Relaxed structures from a DFT study of a free-standing (100) film of 16 cation layers cut from tetragonal (P42/nmc) Hf0.5Zr0.5O2; indexed on a 3.6 × 3.6 × 5.2 Å cell, Hf and Zr in alternate planes, bare

They can include metastable forms, forms that only their symmetry keeps from distorting, and reference structures, such as a clean host or a free molecule. Many lattices were held, and may come from another functional. Learned potentials proposed many of the starting structures, and made any amorphous part.

A film (16 Hf, 64 O and 16 Zr atoms), relaxed in r2SCAN+rVV10:
96
Lattice="5.1805 0 0 0 7.1601 0 0 0 41.3" pbc="T T F"
O 0.303 1.758 6.995
O 0.323 5.396 7.002
O 2.744 1.773 7.059
O 2.752 5.383 7.076
Hf 1.454 0.009 7.382
Zr 1.452 3.563 7.355
Hf 4.099 1.78 8.569
Zr 4.113 5.375 8.566
O 0.052 3.558 8.801
O 0.087 0.017 8.86
O 2.743 0.019 8.927
O 2.715 3.555 8.928
O 3.691 1.81 10.676
O 3.647 5.346 10.681
O 1.106 5.346 10.811
O 1.15 1.803 10.862
Zr 2.115 7.146 10.948
Hf 2.154 3.583 10.958
Zr 4.832 1.793 12.422
Hf 4.799 5.358 12.394
O 0.721 3.603 12.599
O 3.349 3.588 12.571
O 0.68 7.129 12.576
O 3.315 7.145 12.57
O 4.013 5.379 14.333
O 1.384 1.772 14.384
O 3.964 1.774 14.353
Hf 2.428 0.004 14.473
Zr 2.404 3.57 14.466
O 1.443 5.38 14.459
Hf 5.053 1.782 16.097
Zr 5.078 5.37 16.105
O 0.942 0.021 16.182
O 3.541 0 16.169
O 0.921 3.552 16.173
O 3.523 3.573 16.178
O 4.103 1.789 17.941
O 1.519 1.799 17.994
Hf 2.54 3.579 18.009
O 1.498 5.353 17.958
O 4.087 5.362 17.96
Zr 2.529 7.155 18.009
Zr 5.163 1.788 19.717
Hf 5.15 5.363 19.712
O 1.008 7.139 19.743
O 1.021 3.593 19.758
O 3.612 3.577 19.75
O 3.603 7.156 19.769
O 1.557 1.77 21.539
O 4.146 1.786 21.548
O 4.154 5.367 21.529
Zr 2.596 3.575 21.582
O 1.569 5.383 21.555
Hf 2.608 7.159 21.586
O 1.081 0.01 23.339
O 3.672 0.001 23.338
Hf 0.04 1.784 23.289
O 1.062 3.564 23.304
Zr 0.05 5.368 23.287
O 3.658 3.573 23.357
O 1.662 1.811 25.125
O 4.24 1.79 25.121
O 1.641 5.343 25.116
O 4.221 5.363 25.129
Hf 2.709 3.582 25.203
Zr 2.686 7.153 25.195
Zr 0.181 1.793 26.831
Hf 0.157 5.359 26.823
O 1.143 7.143 26.841
O 1.201 3.592 26.913
O 3.802 3.59 26.946
O 3.753 7.145 26.966
O 1.871 1.761 28.701
O 4.422 1.775 28.729
O 1.913 5.395 28.724
O 4.458 5.379 28.73
Hf 2.974 0.006 28.907
Zr 2.941 3.571 28.88
Hf 0.439 1.781 30.341
O 1.443 3.561 30.439
Zr 0.478 5.379 30.35
O 1.488 0.019 30.489
O 4.127 0.016 30.619
O 4.084 3.553 30.624
O 5.061 1.808 32.372
O 2.509 5.346 32.44
O 5.034 5.345 32.373
O 2.544 1.805 32.5
Hf 3.677 3.583 32.731
Zr 3.663 7.149 32.734
Zr 1.143 1.799 33.945
Hf 1.142 5.354 33.918
O 5.032 3.59 34.241
O 5.025 7.14 34.224
O 2.293 3.605 34.305
O 2.272 7.127 34.298
